Relaxed structures: RhSi on amorphous HfO2

The learned potential PET-MAD made the oxide and the electrode by melting and quenching. DFT then relaxed the atoms toward forces of 0.1 eV/Å.

A periodic stack of oxide and electrode (Hf42O84Rh44Si44), relaxed in r2SCAN:
214
Lattice="10.5 0 0 0 10.5 0 0 0 26.9965" pbc="T T T"
O 8.816 2.777 0.111
Hf 3.845 5.4 0.173
Hf 5.376 10.329 0.412
O 1.27 1.838 0.944
Hf 6.854 6.79 0.938
O 6.926 8.952 0.896
O 0.198 7.572 1.145
O 5.48 5.43 1.518
O 0.654 4.243 1.605
O 2.968 6.509 1.63
O 9.071 0.59 1.656
O 3.438 3.878 1.689
O 1.808 9.677 1.753
O 4.562 9.151 1.926
O 8.599 6.274 2.028
Hf 10.306 9.434 1.964
O 5.903 0.817 2.201
Hf 0.065 5.953 2.349
Hf 1.945 2.892 2.591
Hf 2.954 8.341 2.798
O 6.535 7.352 2.882
Hf 6.595 9.356 3.055
Hf 4.327 5.043 3.151
O 8.751 8.707 3.208
Hf 9.111 1.571 3.523
O 1.177 7.179 3.564
O 5.464 3.497 3.747
Hf 4.936 1.516 3.805
O 0.336 2.684 3.811
O 0.024 10.395 3.806
O 2.889 1.496 3.859
O 4.25 6.968 3.951
O 2.623 4.363 4.115
O 9.648 5.303 4.056
Hf 8.175 6.811 4.065
O 7.71 0.315 4.24
O 8.138 3.118 4.226
O 5.118 10.095 4.441
O 2.322 9.199 4.617
O 6.781 5.776 5.087
O 7.023 8.52 5.157
Hf 1.399 0.646 5.256
Hf 9.018 9.586 5.321
O 9.559 7.615 5.415
Hf 10.017 3.874 5.481
Hf 1.177 7.557 5.534
Hf 6.697 3.728 5.571
O 9.897 1.276 5.651
O 5.817 1.794 5.667
Hf 5.088 6.871 5.717
O 4.735 4.84 5.976
O 0.772 5.472 6.04
Hf 2.675 4.742 6.193
O 2.993 6.756 6.199
O 0.463 9.451 6.246
O 1.505 2.924 6.274
Hf 6.043 10.285 6.278
O 8.409 4.003 6.572
O 5.035 8.521 6.906
O 7.945 10.276 6.991
Si 1.685 2.618 7.974
Si 0.724 9.581 7.968
Rh 2.594 0.447 8.283
Rh 10.256 1.158 8.259
Si 4.333 9.001 8.386
Si 7.84 0.562 8.599
Rh 2.324 7.99 8.944
Rh 5.443 0.444 8.958
Si 4.158 2.415 8.979
Rh 2.929 4.601 9.033
Rh 9.939 7.936 8.983
Rh 6.588 2.872 9.362
Si 5.284 4.854 9.353
Si 0.844 6.012 9.402
Si 7.788 7.266 9.67
Rh 0.407 3.652 9.811
Rh 5.459 7.222 10.046
Si 1.044 1.336 10.142
Si 8.489 3.817 10.153
Rh 7.56 9.554 10.369
Rh 9.393 5.857 10.74
Si 2.349 9.432 10.729
Rh 9.151 1.529 10.781
Rh 3.397 1.104 10.948
Si 2.786 6.729 10.913
Si 9.947 9.075 10.931
Si 2.707 3.302 11.013
Si 5.22 9.737 11.016
Si 6.077 3.589 11.5
Rh 6.294 1.249 11.838
Rh 4.33 5.229 11.773
Si 6.915 6.362 11.797
Rh 0.848 0.086 12.054
Si 10.069 3.355 12.105
Rh 1.428 4.829 12.228
Rh 1.019 7.678 12.201
Si 4.807 7.65 12.344
Rh 8.63 7.921 12.529
Rh 7.961 4.468 12.627
Si 8.533 10.47 12.604
Rh 3.492 9.613 12.873
Si 4.22 1.525 13.093
Si 10.038 6.005 13.166
Rh 6.326 9.429 13.349
Rh 9.201 2.006 13.867
Rh 5.614 3.51 13.909
Si 3.224 4.534 13.865
Si 1.868 0.523 14.106
Si 6.777 1.24 14.12
Rh 6.201 6.734 14.104
Rh 3.359 6.946 14.098
Si 0.972 3.211 14.304
Rh 10.112 9.715 14.35
Si 1.135 7.875 14.593
Si 7.948 8.416 14.693
Si 7.981 3.913 14.839
Rh 3.173 2.421 14.957
Rh 1.163 5.511 14.973
Si 4.812 8.674 14.956
Rh 8.764 6.165 15.153
Rh 2.647 9.391 15.649
Rh 5.134 0.399 15.781
Si 9.119 0.552 16.096
Si 4.593 6.439 16.119
Rh 0.883 1.1 16.159
Rh 9.935 3.582 16.204
Rh 7.367 2.105 16.282
Rh 6.463 4.957 16.349
Si 5.061 2.919 16.406
Rh 8.763 8.671 16.81
Rh 0.832 7.487 16.946
Si 6.855 10.014 17.026
Si 3.249 0.999 17.069
Si 6.874 7.225 17.25
Si 1.326 5.058 17.316
Rh 4.832 8.565 17.396
Si 9.329 6.284 17.467
Si 0.314 9.757 17.622
Rh 3.22 3.278 17.924
Si 0.821 2.697 18.047
Si 8.035 3.575 17.992
Rh 3.257 6.394 18.027
Si 2.549 8.816 18.093
Si 5 4.832 18.211
Rh 1.72 0.665 18.824
Rh 9.971 4.5 18.82
Rh 7.184 5.611 18.946
Si 5.318 7.189 19.417
O 5.688 1.199 19.905
Hf 4.381 2.599 20.238
O 8.456 10.17 20.287
O 6.029 8.477 20.422
Hf 1.291 3.119 20.846
O 0.293 4.874 20.775
O 3.043 4.149 20.939
O 4.821 6.525 20.931
O 7.519 6.105 21.02
Hf 6.637 10.383 20.965
Hf 10.205 10.255 21.116
O 2.957 1.579 21.246
O 10.401 1.724 21.448
O 1.659 9.595 21.597
O 5.493 3.702 21.687
Hf 9.322 5.704 21.777
O 9.977 8.04 21.849
Hf 6.431 7.34 22.197
Hf 4.062 5.191 22.279
O 7.312 1.245 22.391
O 8.811 3.801 22.443
O 5.067 0.008 22.581
Hf 3.124 0.108 22.706
Hf 1.397 7.843 22.653
O 2.337 6.078 22.762
Hf 6.961 3.126 22.889
O 7.203 9.133 22.851
O 1.155 3.242 22.993
O 9.799 10.496 23.114
O 8.073 6.752 23.425
O 3.144 8.669 23.405
Hf 9.968 2.119 23.498
O 10.482 5.98 23.502
O 5.074 6.731 23.551
O 3.559 4.06 23.912
Hf 9.061 8.63 23.879
Hf 6.577 0.288 24.21
O 5.614 2.169 24.341
Hf 1.542 4.799 24.293
O 0.618 8.481 24.327
O 7.177 4.392 24.447
O 2.683 0.957 24.484
O 8.15 1.955 24.632
O 10.07 3.81 24.845
Hf 8.882 5.601 25.032
Hf 4.088 7.909 25.068
O 8.159 9.893 25.17
Hf 3.833 2.56 25.278
O 5.273 9.58 25.377
O 0.188 1.454 25.585
O 2.64 6.393 25.577
O 9.231 7.505 25.634
O 2.21 3.663 26.007
Hf 7.005 3.296 26.115
O 0.284 5.556 26.224
Hf 0.782 7.594 26.222
O 2.522 8.899 26.188
O 5.036 3.739 26.449
Hf 8.893 0.734 26.546
O 5.143 6.9 26.514
Hf 1.823 0.291 26.564
O 6.752 1.13 26.553
O 7.696 5.26 26.688
Hf 0.266 3.362 26.78
O 3.749 1.029 26.867
O 10.451 9.767 26.867

A periodic stack of oxide and electrode (Hf42O84Rh44Si44), relaxed in r2SCAN:
214
Lattice="10.5 0 0 0 10.5 0 0 0 26.7925" pbc="T T T"
Hf 5.339 3.267 0.078
O 9.311 8.119 0.328
Hf 7.493 0.107 0.464
O 6.836 8.761 0.548
O 6.928 2.026 0.831
O 0.958 5.906 0.882
Hf 2.372 7.663 0.878
O 3.768 9.22 0.985
O 2.245 0.925 1.523
O 9.161 0.035 1.613
O 3.924 3.139 1.68
Hf 0.295 1.483 1.803
O 3.948 6.675 1.778
O 6.615 6.701 1.823
O 9.325 3.292 1.879
O 6.04 4.201 1.882
Hf 5.347 8.332 1.886
Hf 4.258 1.113 2.03
O 6.027 10.327 2.172
Hf 9.751 8.515 2.315
O 1.276 8.578 2.295
Hf 0.068 4.93 2.471
O 9.212 6.496 2.538
Hf 7.447 3.013 2.703
Hf 4.158 4.835 2.81
O 1.06 3.08 2.877
O 2.157 5.336 3.344
O 8.03 8.643 3.365
O 3.5 0.09 3.592
O 0.27 0.366 3.624
O 5.609 1.768 3.65
Hf 7.334 6.608 3.695
O 8.194 1.522 4
O 7.896 4.554 3.974
O 5.694 8.245 4.013
Hf 6.98 10.349 4.088
O 5.334 5.584 4.298
Hf 1.838 9.718 4.447
O 3.78 3.452 4.475
O 0.214 8.11 4.52
O 0.058 5.203 4.564
O 2.952 7.925 4.646
Hf 1.598 3.506 4.79
Hf 1.585 6.524 5.082
Hf 4.129 1.333 5.197
O 2.016 1.611 5.235
Hf 9.771 1.094 5.325
O 10.013 3.055 5.495
O 8.447 6.703 5.463
O 8.491 9.966 5.522
O 5.664 10.402 5.561
Hf 4.613 8.557 5.789
Hf 8.647 4.647 5.929
O 2.443 4.944 6.004
O 3.243 9.994 6.005
Hf 4.706 4.647 6.051
Hf 9.491 8.341 6.226
O 0.54 9.987 6.163
O 6.717 4.471 6.388
O 4.695 2.58 6.766
O 4.362 6.679 6.8
O 0.919 7.244 6.921
Si 0.509 0.008 7.778
Si 7.135 7.731 7.981
Rh 6.066 9.744 8.183
Rh 9.66 1.853 8.299
Si 4.23 2.394 8.381
Si 4.473 6.183 8.504
Rh 6.794 5.41 8.568
Rh 9.197 6.746 8.603
Si 1.16 7.239 8.612
Rh 2.038 1.531 8.762
Si 3.799 10.414 8.758
Rh 9.183 9.52 8.885
Si 7.66 0.903 9.044
Si 0.821 3.446 9.04
Si 8.914 4.294 8.981
Rh 3.255 4.303 9.188
Si 4.954 8.28 9.527
Rh 1.446 9.357 9.564
Si 5.574 3.848 9.942
Rh 5.617 1.372 10.027
Rh 0.71 5.447 10.076
Si 0.015 0.722 10.284
Si 7.503 6.872 10.311
Rh 3.055 7.096 10.411
Si 10.168 7.734 10.578
Rh 9.693 3.023 10.888
Rh 6.727 8.928 10.92
Rh 3.785 9.816 11.038
Si 2.562 1.455 11.092
Rh 8.387 0.639 11.356
Rh 7.324 4.792 11.352
Si 2.539 5.074 11.645
Si 7.092 2.456 11.723
Rh 4.069 3.176 11.676
Si 9.628 5.152 11.851
Si 4.895 7.925 12.002
Rh 10.425 9.46 12.19
Si 4.788 1.024 12.429
Rh 8.563 7.226 12.422
Si 2.213 8.759 12.455
Si 0.241 1.452 12.598
Rh 0.897 6.79 12.586
Rh 4.627 5.739 12.694
Rh 0.783 3.895 13.011
Si 7.991 9.504 12.986
Rh 2.506 1.599 13.54
Rh 6.125 3.573 13.521
Si 7.142 5.623 13.58
Rh 6.635 0.841 13.813
Rh 4.196 9.67 13.779
Rh 6.24 7.808 13.943
Si 3.703 3.616 13.992
Si 10.01 8.266 14.388
Si 4.008 7.155 14.536
Si 10.474 5.514 14.559
Rh 0.32 0.179 14.807
Rh 2.419 5.389 14.809
Si 0.469 2.599 14.918
Rh 8.743 3.543 14.913
Rh 1.918 8.255 14.964
Rh 8.484 6.606 15.312
Rh 8.079 9.527 15.378
Si 2.777 10.447 15.403
Si 6.558 2.62 15.56
Si 5.641 9.901 15.623
Si 8.82 1.245 15.815
Rh 4.924 4.309 15.953
Si 6.065 6.591 16.119
Rh 2.135 1.898 16.487
Rh 0.513 4.276 16.651
Si 1.331 6.535 16.883
Rh 10.393 8.526 16.893
Rh 3.696 6.796 16.975
Si 0.492 0.372 17.226
Rh 6.692 1 17.229
Si 8.783 3.623 17.194
Si 2.826 4.373 17.16
Si 4.456 2.305 17.279
Si 2.362 8.747 17.338
Si 9.461 6.199 17.445
Rh 4.058 10.444 17.355
Rh 6.283 8.543 17.552
Si 8.415 9.71 17.752
Rh 7.309 5.217 17.933
Rh 9.275 1.574 18.148
Si 6.508 2.984 18.608
Rh 4.656 4.451 18.641
Si 5.335 6.795 18.765
O 2.199 2.414 20.093
O 9.078 2.707 20.137
O 6.395 2.378 20.212
O 4.871 7.381 20.339
O 4.552 0.158 20.408
Hf 4.087 2.104 20.41
Hf 5.864 9.243 20.417
Hf 8.34 4.754 20.602
O 7.644 10.029 20.676
Hf 0.492 2.605 20.948
O 4.825 4.409 20.919
O 10.43 0.642 20.968
O 10.317 4.752 21.003
O 2.25 5.973 21.146
O 7.463 6.418 21.053
Hf 8.023 1.357 21.248
O 9.742 7.724 21.561
Hf 4.028 6.119 21.713
O 7.674 3.719 22.236
Hf 0.568 6.276 22.199
Hf 10.462 9.565 22.193
O 3.906 2.377 22.404
O 1.575 8.295 22.442
O 6.177 8.611 22.544
O 6.454 1.419 22.603
Hf 5.663 3.466 22.622
Hf 7.958 7.395 22.708
O 0.932 2.676 22.889
O 9.058 1.238 23.036
O 4.045 4.708 23.313
O 9.125 5.759 23.298
O 8.86 9.179 23.329
O 4.002 7.309 23.546
O 6.324 5.635 23.558
O 1.531 5.34 23.726
Hf 2.534 3.436 23.972
O 0.592 10.139 24.108
Hf 7.462 1.395 24.322
Hf 2.251 8.243 24.356
Hf 7.925 4.633 24.513
Hf 5.492 8.893 24.452
O 0.298 7.389 24.591
Hf 0.071 1.759 24.688
O 6.234 3.038 24.652
O 2.325 1.636 24.817
O 3.656 9.653 24.801
O 8.822 2.883 24.937
O 7.774 7.786 24.905
Hf 4.674 5.804 24.985
Hf 9.649 8.944 25.229
O 6.383 10.477 25.293
O 0.871 3.645 25.39
O 8.828 0.323 25.646
Hf 0.598 5.584 25.643
O 3.851 4.093 25.746
O 2.655 6.687 25.771
O 5.416 7.462 25.862
O 9.043 5.548 26.017
O 6.434 5.105 26.121
Hf 2.58 0.375 26.322
O 1.535 9.025 26.268
O 0.547 1.198 26.601
Hf 7.505 6.884 26.726
O 4.438 1.313 26.785

A periodic stack of oxide and electrode (Hf42O84Rh44Si44), relaxed in r2SCAN:
214
Lattice="10.5 0 0 0 10.5 0 0 0 26.7632" pbc="T T T"
O 0.905 0.659 0.144
Hf 2.667 10.131 0.144
O 5.793 0.867 0.263
Hf 0.67 4.541 0.304
Hf 6.245 9.398 0.678
O 9.364 5.697 0.812
O 7.764 2.364 1.146
O 6.75 5.203 1.053
O 1.536 6.243 1.231
O 7.261 7.706 1.28
Hf 9.827 1.207 1.367
O 10.063 3.288 1.406
O 4.135 6.229 1.502
O 4.69 2.941 1.581
O 3.446 0.613 1.773
O 2.212 3.918 1.76
O 2.282 8.919 1.833
Hf 8.329 4.308 2.045
Hf 0.518 7.926 1.997
O 9.877 9.657 1.984
O 5.025 8.71 2.214
Hf 6.123 1.645 2.259
O 7.083 10.372 2.344
Hf 5.858 6.811 2.491
O 1.028 1.424 2.599
Hf 2.936 2.347 2.793
Hf 2.796 5.59 3.068
Hf 3.637 9.669 3.317
O 9.167 1.176 3.477
O 7.089 2.966 3.49
O 6.928 5.417 3.536
O 1.617 7.187 3.598
O 9.681 7.755 3.61
O 9.459 4.959 3.665
Hf 8.491 9.549 3.652
O 4.737 0.976 3.804
O 4.01 3.877 3.995
O 7.177 8.012 3.966
O 4.365 6.6 4.065
O 1.89 9.766 4.405
Hf 0.566 0.903 4.493
O 1.655 4.721 4.625
O 2.2 2.095 4.67
Hf 8.214 6.48 4.778
Hf 8.093 2.2 5.07
O 4.661 9.169 5.056
O 7.354 0.281 5.182
Hf 5.952 4.449 5.18
O 9.964 9.75 5.177
Hf 0.808 8.111 5.266
O 10.075 2.459 5.538
Hf 10.337 4.521 5.499
O 8.125 4.307 5.694
Hf 5.437 0.507 5.801
O 6.214 2.518 5.901
Hf 2.937 3.599 5.89
O 6.436 6.347 5.897
O 10.012 6.515 5.89
Hf 4.518 7.36 6.046
O 2.509 7.582 6.212
O 4.318 4.968 6.312
O 3.836 1.739 6.497
O 1.288 4.128 7.088
Si 3.12 0.678 7.63
Rh 2.13 9.064 8.093
Rh 5.025 9.704 8.233
Si 7.105 8.603 8.304
Rh 1.061 1.546 8.386
Si 1.414 3.919 8.794
Si 9.185 1.323 8.958
Rh 8.635 6.915 9.034
Rh 4.539 1.905 9.192
Rh 5.736 6.602 9.237
Si 3.783 7.807 9.229
Si 0.227 7.959 9.246
Si 5.718 4.246 9.349
Si 8.588 4.633 9.299
Si 6.638 0.262 9.637
Rh 8.908 9.633 9.723
Si 0.761 10.286 9.847
Rh 7.351 2.666 9.862
Rh 3.428 4.656 9.932
Rh 0.652 5.748 10.229
Si 3.449 10.395 10.195
Rh 10.119 3.066 10.253
Rh 2.1 8.361 10.738
Si 7.346 7.917 10.753
Rh 5.228 8.96 10.914
Si 3.854 2.625 11.248
Rh 1.706 1.495 11.319
Rh 7.313 5.289 11.286
Si 8.474 0.933 11.376
Si 1.696 3.853 11.436
Si 2.575 6.231 11.522
Si 5.144 6.203 11.453
Rh 5.824 1.242 11.693
Si 9.602 4.848 11.881
Rh 9.278 7.259 11.858
Rh 0.09 9.758 12.146
Si 6.128 3.57 12.379
Si 10.27 2.513 12.663
Rh 3.826 4.49 12.822
Rh 3.963 7.506 12.931
Si 5.093 9.901 13.045
Rh 6.761 7.838 13.117
Rh 1.101 5.335 13.169
Si 1.774 8.348 13.169
Si 1.641 0.416 13.41
Rh 3.594 1.726 13.405
Si 8.679 9.121 13.569
Rh 8.2 3.931 13.65
Si 8.355 6.189 13.739
Rh 9.012 0.917 13.777
Si 6.78 1.404 13.819
Rh 10.413 7.719 14.355
Si 2.292 3.497 14.512
Rh 3.397 9.652 14.624
Rh 5.555 3.263 14.703
Rh 10.494 3.255 14.973
Si 4.99 7.741 15.061
Rh 6.313 9.922 15.102
Rh 2.594 6.964 15.224
Si 0.608 5.627 15.496
Si 7.446 7.791 15.503
Rh 1.882 1.185 15.64
Si 4.504 1.266 15.563
Si 4.286 5.203 15.605
Si 0.933 9.499 15.737
Rh 7.681 1.973 16.017
Rh 8.793 5.836 16.131
Rh 9.1 9.55 16.064
Si 10.032 1.272 16.244
Si 6.956 4.279 16.243
Rh 3.447 3.175 16.66
Rh 6.04 6.494 16.826
Rh 0.384 7.548 17.05
Si 2.684 8.373 17.117
Rh 4.149 10.247 17.296
Si 6.152 0.918 17.534
Si 1.42 2.523 17.626
Rh 0.526 4.694 17.666
Si 8.65 7.719 17.712
Rh 3.557 6.095 17.792
Rh 6.797 9.088 17.819
Si 8.786 4.283 18.025
Si 8.443 0.343 18.084
Si 4.84 4.231 18.347
Rh 9.78 2.203 18.392
Si 4.741 8.087 18.389
Rh 6.866 3.077 18.46
Si 1.52 6.492 18.71
O 4.347 4.144 19.977
O 4.362 8.145 20.066
O 1.084 6.794 20.318
O 6.519 6.232 20.518
O 0.897 10.163 20.48
O 6.373 2.599 20.687
O 9.487 4.383 20.809
O 1.847 2.989 20.93
Hf 0.934 4.704 20.94
Hf 4.448 6.101 20.856
Hf 7.511 4.406 21.038
O 8.943 8.385 21.036
Hf 0.507 1.391 21.218
Hf 0.401 8.433 21.229
Hf 7.065 8.083 21.36
O 6.177 9.966 21.359
O 3.519 0.917 21.606
Hf 4.263 2.954 21.622
Hf 4.104 9.487 21.638
O 9.131 1.138 21.728
O 2.815 5.431 21.973
Hf 7.153 1.271 22.144
O 5.422 4.653 22.28
O 4.95 7.536 22.338
O 2.196 8.845 22.403
O 7.961 5.764 22.717
O 7.687 3.197 22.798
O 5.318 1.866 23.039
O 0.514 4.714 22.973
O 1.308 1.413 23.131
O 0.069 7.517 23.053
O 7.155 8.404 23.332
O 3.292 3.236 23.517
O 4.487 9.795 23.64
Hf 3.435 1.125 23.781
Hf 6.672 4.529 23.935
Hf 2.277 4.929 24.006
Hf 9.617 5.9 23.95
O 7.486 0.612 24.126
Hf 5.195 7.975 24.331
Hf 1.371 8.499 24.291
O 10.254 9.882 24.429
O 3.121 7.079 24.519
Hf 8.348 9.302 24.749
O 2.23 10.287 24.85
Hf 0.534 1.361 25.026
O 5.922 6.119 25.034
O 8.329 4.864 25.173
O 0.838 5.853 25.289
O 9.051 7.418 25.268
O 6.054 3.208 25.456
O 1.15 3.292 25.5
O 6.667 8.403 25.719
O 3.488 1.607 25.832
Hf 7.389 1.62 25.908
O 9.351 1.902 25.896
O 3.278 4.902 25.962
Hf 7.616 6.439 26.424
O 1.513 8.338 26.371
O 4.231 8.669 26.392
Hf 4.33 3.26 26.451
Hf 3.023 6.904 26.649
O 8.102 10.254 26.582

A periodic stack of oxide and electrode (Hf42O84Rh44Si44), relaxed in r2SCAN:
214
Lattice="10.5 0 0 0 10.5 0 0 0 27.0089" pbc="T T T"
Hf 0.259 6.712 0.007
O 9.055 8.504 0.132
O 4.668 0.45 0.191
O 9.322 0.527 0.165
Hf 3.205 2.072 0.23
O 1.136 1.778 0.451
Hf 3.48 7.279 0.6
O 8.662 3.29 0.657
Hf 7.397 7.289 0.722
O 0.542 4.706 0.892
O 9.184 6.333 1.248
O 7.129 10.325 1.17
O 5.754 2.918 1.325
O 1.648 6.877 1.497
O 6.758 5.47 1.595
O 5.47 7.794 1.559
O 3.256 9.01 1.586
O 3.012 3.364 1.748
O 0.692 9.748 1.737
Hf 7.466 1.868 1.781
O 3.905 5.642 1.759
Hf 5.117 10.002 1.92
Hf 9.196 9.637 2.032
Hf 9.19 4.586 2.233
O 3.421 0.976 2.262
Hf 1.929 5.029 2.51
O 7.887 8.162 2.575
O 8.77 0.808 3.013
O 0.288 3.598 3.014
O 5.916 1.135 3.107
O 7.905 3.281 3.11
Hf 5.367 5.95 3.069
Hf 2.215 10.053 3.111
Hf 4.338 2.655 3.245
O 4.452 9.615 3.894
O 1.131 0.864 4.126
O 5.614 4.201 4.055
O 8.57 5.618 4.063
O 0.894 5.821 4.131
O 9.708 9.126 4.124
O 2.688 3.843 4.24
O 3.536 6.332 4.166
O 5.948 7.257 4.544
Hf 7.875 7.918 4.55
Hf 0.901 2.735 4.654
O 2.115 8.783 4.768
O 4.06 1.693 4.939
Hf 8.855 0.623 5.062
O 9.435 2.56 5.123
Hf 7.492 3.654 5.059
Hf 4.057 8.039 5.146
O 7.255 9.723 5.128
Hf 5.514 0.51 5.434
O 7.109 1.756 5.498
Hf 2.363 5.437 5.741
Hf 9.884 5.594 5.732
Hf 0.356 8.654 5.832
O 9.133 7.501 6.046
O 0.826 4.144 6.16
O 1 6.787 6.447
O 10.216 10.437 6.366
O 8.306 4.675 6.488
O 4.651 9.401 6.527
O 3.641 6.8 6.751
Si 4.585 9.88 8.13
Si 3.45 2.623 8.331
Rh 4.978 4.358 8.379
Rh 10.341 0.508 8.473
Rh 5.665 1.371 8.467
Si 3.549 6.451 8.453
Si 8.087 1.127 8.684
Si 7.033 3.507 8.992
Rh 2.204 4.54 9.084
Si 1.157 2.247 9.338
Rh 3.031 0.548 9.384
Rh 9.35 3.122 9.412
Si 0.36 9.05 9.589
Si 5.789 6.322 9.656
Rh 4.45 8.295 9.71
Rh 1.718 7.14 9.908
Si 6.363 10.01 9.936
Si 10.396 5.365 9.983
Rh 7.94 5.517 10.16
Rh 8.734 9.903 10.506
Si 4.29 4.218 10.606
Si 4.613 1.471 10.841
Rh 7.15 1.831 10.78
Si 9.175 7.526 10.847
Si 2.573 9.071 10.877
Rh 0.894 0.378 11.108
Si 9.539 1.781 11.314
Rh 2.548 2.756 11.256
Rh 6.853 8.043 11.286
Si 1.962 5.185 11.427
Si 7.279 3.959 11.831
Rh 5.584 5.683 11.928
Rh 9.625 4.136 12.044
Rh 0.254 6.664 12.306
Rh 5.747 0.074 12.401
Rh 5.199 2.968 12.602
Rh 3.043 7.004 12.626
Si 4.902 8.38 12.665
Si 0.687 8.895 12.735
Si 8.297 10.105 12.832
Rh 2.87 9.836 13.1
Rh 8.196 2.035 13.288
Si 1.968 1.791 13.36
Si 7.338 6.921 13.392
Rh 1.546 4.266 13.531
Si 3.946 4.893 13.576
Rh 10.463 0.454 13.797
Si 10.233 2.868 14.038
Si 9.493 5.536 13.986
Rh 7.268 4.645 14.141
Si 4.328 0.983 14.157
Rh 9.439 8.201 14.313
Rh 6.776 8.995 14.419
Rh 5.15 6.736 14.55
Si 6.801 0.827 14.671
Rh 3.495 2.99 14.953
Si 3.412 8.482 14.998
Rh 2.577 6.194 15.349
Si 0.385 6.891 15.567
Rh 2.261 0.452 15.692
Si 0.196 9.721 15.732
Rh 0.022 4.386 15.946
Rh 9.025 1.608 15.995
Rh 6.134 2.559 16.018
Rh 7.558 6.738 15.996
Si 5.822 4.969 16.083
Si 8.111 9.754 16.133
Rh 4.944 10.271 16.185
Si 8.153 3.84 16.332
Si 5.612 8.032 16.529
Si 0.886 2.182 16.589
Si 2.271 4.236 16.824
Si 4.1 1.965 17.121
Rh 9.432 8.257 17.378
Rh 2.871 8.669 17.414
Si 9.283 5.797 17.545
Si 3.439 6.308 17.588
Rh 4.421 4.225 17.72
Rh 1.046 6.444 17.726
Rh 0.3 0.279 17.873
Si 8.462 0.821 18.135
Rh 7.155 5.043 18.14
Rh 6.929 9.527 18.142
Si 2.635 0.497 18.224
Si 7.473 7.301 18.487
Rh 5.138 7.367 18.711
Si 0.826 8.624 18.723
Si 4.631 9.691 18.687
O 8.433 1.498 19.682
O 7.6 4.319 20.18
O 0.454 8.829 20.41
Hf 10.185 0.378 20.526
O 2.741 3.97 21.078
O 1.168 5.808 21.056
Hf 7.647 2.637 21.184
O 5.249 5.929 21.322
O 6.094 9.328 21.336
Hf 7.154 5.802 21.428
O 8.452 7.493 21.439
O 5.687 2.326 21.54
O 3.106 7.791 21.545
O 3.16 0.563 21.67
O 9.831 2.482 21.71
Hf 10.476 7.242 21.671
O 8.727 10.293 21.703
Hf 3.356 5.854 21.84
Hf 3.759 2.493 21.886
Hf 4.207 9.361 21.918
Hf 0.79 4.115 22.196
O 0.599 0.331 22.378
Hf 7.505 8.937 22.576
O 7.314 4.185 22.744
O 9.699 5.368 22.697
O 7.571 1.668 23.092
O 1.935 2.603 23.087
Hf 9.477 1.138 23.431
O 4.423 3.841 23.386
O 0.618 7.841 23.371
O 1.994 5.261 23.465
O 7.178 6.763 23.485
Hf 2.076 0.712 23.696
O 4.012 6.544 23.834
O 5.619 8.987 23.772
O 3.056 9.387 23.755
O 4.308 1.219 23.85
Hf 6.001 2.49 24
O 8.534 9.869 24.241
Hf 8.469 4.955 24.373
O 9.608 3.07 24.548
Hf 2.236 7.629 24.477
O 0.337 0.741 24.897
Hf 5.728 7.161 24.875
Hf 3.338 4.651 24.997
O 7.053 3.656 25.282
Hf 4.621 10.205 25.291
O 6.429 0.843 25.355
O 10.016 5.347 25.665
O 2.653 0.472 25.794
O 2.009 3.418 25.844
O 3.998 8.276 25.852
O 4.545 3.188 26.01
O 7.303 6.057 26.009
O 2.249 6.221 26.033
O 1.126 8.46 26.075
Hf 7.843 10.094 26.096
O 4.792 5.75 26.194
O 6.549 8.555 26.19
Hf 0.065 3.308 26.416
Hf 0.779 10.423 26.718
Hf 6.1 4.332 26.91
